Relaxed structures: P63/mmc V2AlC(0001) on I41md NbP(101)

8 cells of V2AlC(0001) on 3 of NbP(101), with [14-50] along [1-3-1]; the film is strained by +3.1% and +0.3% in the plane and −1.1% along its normal. The learned potential PET-MAD placed the film on the substrate, for up to three pairs of terminations. DFT then relaxed up to 6 Å on each side of the interface, with the rest of the substrate held and the rest of the film rigid, and the same atoms of each slab alone.

The interface (16 Al, 16 C, 24 Nb, 24 P and 32 V atoms), relaxed in r2SCAN+rVV10:
112
Lattice="-5.0015 -5.9381 0 5.0015 -5.9381 0 0 0 38.4" pbc="T T F"
P -3.346 -4.17 6.918
P -0.012 -4.17 6.918
P 3.323 -4.17 6.918
Nb -3.331 -6.245 8.122
Nb 0.003 -6.245 8.122
Nb 3.337 -6.245 8.122
Nb 0 -9.576 8.767
Nb -1.667 -3.638 8.767
Nb 1.667 -3.638 8.767
P -1.666 -7.706 9.27
P 1.669 -7.706 9.27
P 0.001 -1.768 9.27
P -3.335 -4.957 10.154
P -0.001 -4.957 10.154
P 3.333 -4.957 10.154
Nb -3.333 -7.276 11.184
Nb 0.001 -7.276 11.184
Nb 3.336 -7.276 11.184
Nb 0.002 -10.465 11.996
Nb -1.665 -4.527 11.996
Nb 1.669 -4.527 11.996
P -1.667 -8.643 12.521
P 1.667 -8.643 12.521
P 0 -2.705 12.521
P -3.334 -5.908 13.321
P 0 -5.908 13.321
P 3.334 -5.908 13.321
Nb -0.012 -8.194 14.392
Nb -1.656 -2.26 14.391
Nb 1.667 -2.282 14.379
Nb -0.003 -11.402 15.181
Nb -1.665 -5.463 15.185
Nb 1.666 -5.466 15.203
P 1.665 -9.558 15.685
P -1.675 -9.567 15.763
P 0.007 -3.63 15.769
P -3.338 -6.901 16.468
P -0.008 -6.82 16.539
P 3.342 -6.834 16.535
Nb 0.012 -9.093 17.568
Nb -1.687 -3.167 17.579
Nb 1.678 -3.182 17.731
Nb -1.749 -6.508 18.339
Nb 1.681 -6.335 18.348
Nb 0.056 -0.592 18.341
P -3.352 -4.684 18.456
P -0.091 -4.622 18.885
P 3.444 -4.622 18.867
V -0.946 -9.001 20.62
V 1.653 -7.587 20.64
V -3.346 -7.54 20.647
V -0.757 -3.063 20.61
V 4.08 -6.06 20.733
V -0.78 -6.044 20.729
V -3.353 -4.633 20.685
V 1.674 -4.582 20.658
C 0.788 -9.057 21.699
C 3.309 -7.571 21.748
C -1.66 -4.562 21.73
C -1.693 -7.534 21.773
C -4.196 -6.084 21.774
C 0.867 -6.089 21.792
C 3.305 -4.553 21.844
C 0.833 -3.085 21.763
V -2.51 -3.105 22.829
V -0.004 -10.511 22.857
V -0.01 -7.58 22.859
V -2.507 -6.066 22.869
V 2.486 -6.077 22.887
V -0.004 -4.575 22.873
V 2.476 -3.082 22.875
V -0.02 -1.616 22.867
Al -0.821 -9.037 25.004
Al -3.321 -7.552 25.004
Al 1.68 -7.552 25.004
Al -0.821 -6.068 25.004
Al 4.181 -6.068 25.004
Al -3.321 -4.583 25.004
Al 1.68 -4.583 25.004
Al -0.821 -3.099 25.004
V 0.002 -10.521 27.139
V 0.002 -7.552 27.139
V -2.499 -6.067 27.139
V 2.502 -6.067 27.139
V 0.002 -4.583 27.139
V -2.499 -3.098 27.139
V 2.502 -3.098 27.139
V 0.002 -1.614 27.139
C 0.831 -9.036 28.248
C -1.669 -7.551 28.248
C 3.332 -7.551 28.248
C -4.17 -6.067 28.248
C 0.831 -6.067 28.248
C -1.669 -4.582 28.248
C 3.332 -4.582 28.248
C 0.831 -3.098 28.248
V -0.838 -9.037 29.352
V -3.339 -7.553 29.352
V 1.663 -7.553 29.352
V -0.838 -6.068 29.352
V 4.164 -6.068 29.352
V -3.339 -4.584 29.352
V 1.663 -4.584 29.352
V -0.838 -3.099 29.352
Al -0.005 -10.516 31.541
Al -0.005 -7.547 31.541
Al -2.506 -6.062 31.541
Al 2.496 -6.062 31.541
Al -0.005 -4.578 31.541
Al -2.506 -3.093 31.541
Al 2.496 -3.093 31.541
Al -0.005 -1.609 31.541

The strained slab of P63/mmc V2AlC(0001) alone (16 Al, 16 C and 32 V atoms), relaxed in r2SCAN+rVV10:
64
Lattice="-5.0015 -5.9381 0 5.0015 -5.9381 0 0 0 24" pbc="T T F"
V -0.867 -9.02 6.577
V -3.368 -7.535 6.577
V 1.633 -7.535 6.577
V -0.867 -6.051 6.577
V 4.134 -6.051 6.577
V -3.368 -4.566 6.577
V 1.633 -4.566 6.577
V -0.867 -3.081 6.577
C 0.805 -9.019 7.594
C -1.696 -7.535 7.594
C 3.306 -7.535 7.594
C -4.196 -6.05 7.594
C 0.805 -6.05 7.594
C -1.696 -4.566 7.594
C 3.306 -4.566 7.594
C 0.805 -3.081 7.594
V -0.031 -10.504 8.73
V -0.031 -7.535 8.73
V -2.532 -6.05 8.73
V 2.47 -6.05 8.73
V -0.031 -4.566 8.73
V -2.532 -3.081 8.73
V 2.47 -3.081 8.73
V -0.031 -1.597 8.73
Al -0.84 -9.019 10.874
Al -3.341 -7.535 10.874
Al 1.661 -7.535 10.874
Al -0.84 -6.05 10.874
Al 4.162 -6.05 10.874
Al -3.341 -4.566 10.874
Al 1.661 -4.566 10.874
Al -0.84 -3.081 10.874
V -0.018 -10.503 13.009
V -0.018 -7.534 13.009
V -2.518 -6.05 13.009
V 2.483 -6.05 13.009
V -0.018 -4.565 13.009
V -2.518 -3.081 13.009
V 2.483 -3.081 13.009
V -0.018 -1.596 13.009
C 0.812 -9.018 14.119
C -1.688 -7.533 14.119
C 3.313 -7.533 14.119
C -4.189 -6.049 14.119
C 0.812 -6.049 14.119
C -1.688 -4.564 14.119
C 3.313 -4.564 14.119
C 0.812 -3.08 14.119
V -0.857 -9.019 15.222
V -3.358 -7.535 15.222
V 1.644 -7.535 15.222
V -0.857 -6.05 15.222
V 4.144 -6.05 15.222
V -3.358 -4.566 15.222
V 1.644 -4.566 15.222
V -0.857 -3.081 15.222
Al -0.024 -10.498 17.412
Al -0.024 -7.529 17.412
Al -2.525 -6.045 17.412
Al 2.476 -6.045 17.412
Al -0.024 -4.56 17.412
Al -2.525 -3.075 17.412
Al 2.476 -3.075 17.412
Al -0.024 -1.591 17.412

The interface (16 Al, 16 C, 24 Nb, 24 P and 32 V atoms), relaxed in r2SCAN+rVV10:
112
Lattice="-5.0015 -5.9381 0 5.0015 -5.9381 0 0 0 38.4" pbc="T T F"
Nb -3.335 -6.092 7.228
Nb 0 -6.092 7.228
Nb 3.334 -6.092 7.228
Nb 0.003 -9.603 7.917
Nb -1.664 -3.665 7.917
Nb 1.67 -3.665 7.917
P -1.666 -7.694 8.183
P 1.668 -7.694 8.183
P 0.001 -1.756 8.183
P -3.333 -4.901 9.275
P 0.001 -4.901 9.275
P 3.335 -4.901 9.275
Nb -3.333 -7.252 10.178
Nb 0.001 -7.252 10.178
Nb 3.336 -7.252 10.178
Nb 0.002 -10.429 11.076
Nb -1.665 -4.49 11.076
Nb 1.669 -4.49 11.076
P -1.668 -8.581 11.552
P 1.667 -8.581 11.552
P 0 -2.643 11.552
P -3.334 -5.908 12.363
P 0 -5.908 12.363
P 3.334 -5.908 12.363
Nb 0 -8.206 13.427
Nb -1.667 -2.268 13.427
Nb 1.667 -2.268 13.427
Nb 0.005 -11.426 14.236
Nb -1.679 -5.491 14.239
Nb 1.668 -5.498 14.235
P -1.653 -9.605 14.72
P -0.019 -3.672 14.712
P 1.662 -9.58 14.772
P -3.342 -6.88 15.542
P -0.015 -6.825 15.593
P 3.347 -6.831 15.589
Nb 1.661 -3.336 16.52
Nb -0.041 -9.131 16.624
Nb -1.634 -3.204 16.615
Nb -1.72 -6.365 17.452
Nb 1.676 -6.326 17.464
Nb 0.035 -0.436 17.456
P -3.343 -4.475 17.964
P -0.083 -4.552 18.249
P 3.406 -4.529 18.216
P 1.676 -2.112 18.452
P 3.3 -7.759 18.648
P 0.026 -7.711 18.665
V 1.694 -4.438 20.153
V -0.852 -9.051 20.347
V -0.787 -6.049 20.296
V 4.071 -6.014 20.29
V -3.375 -4.606 20.325
V 1.674 -7.505 20.383
V -0.866 -3.119 20.366
V -3.337 -7.448 20.496
C 0.823 -9.03 21.421
C -1.635 -7.536 21.446
C 0.844 -5.995 21.382
C -1.69 -4.576 21.404
C 3.295 -4.557 21.446
C 0.821 -3.054 21.427
C 3.331 -7.514 21.499
C -4.237 -5.993 21.451
V -0.024 -10.487 22.533
V 0.004 -7.522 22.543
V -2.482 -6.016 22.537
V 2.466 -6.016 22.518
V 0.008 -4.556 22.509
V -2.511 -3.082 22.531
V 2.487 -3.082 22.529
V -0.021 -1.565 22.543
Al -0.82 -9.001 24.672
Al -3.32 -7.516 24.672
Al 1.681 -7.516 24.672
Al -0.82 -6.032 24.672
Al 4.182 -6.032 24.672
Al -3.32 -4.547 24.672
Al 1.681 -4.547 24.672
Al -0.82 -3.063 24.672
V 0.003 -10.485 26.807
V 0.003 -7.516 26.807
V -2.498 -6.031 26.807
V 2.503 -6.031 26.807
V 0.003 -4.547 26.807
V -2.498 -3.062 26.807
V 2.503 -3.062 26.807
V 0.003 -1.578 26.807
C 0.832 -9 27.917
C -1.668 -7.515 27.917
C 3.333 -7.515 27.917
C -4.169 -6.031 27.917
C 0.832 -6.031 27.917
C -1.668 -4.546 27.917
C 3.333 -4.546 27.917
C 0.832 -3.062 27.917
V -0.837 -9.001 29.02
V -3.337 -7.517 29.02
V 1.664 -7.517 29.02
V -0.837 -6.032 29.02
V 4.165 -6.032 29.02
V -3.337 -4.548 29.02
V 1.664 -4.548 29.02
V -0.837 -3.063 29.02
Al -0.004 -10.48 31.21
Al -0.004 -7.511 31.21
Al -2.505 -6.026 31.21
Al 2.497 -6.026 31.21
Al -0.004 -4.542 31.21
Al -2.505 -3.057 31.21
Al 2.497 -3.057 31.21
Al -0.004 -1.573 31.21
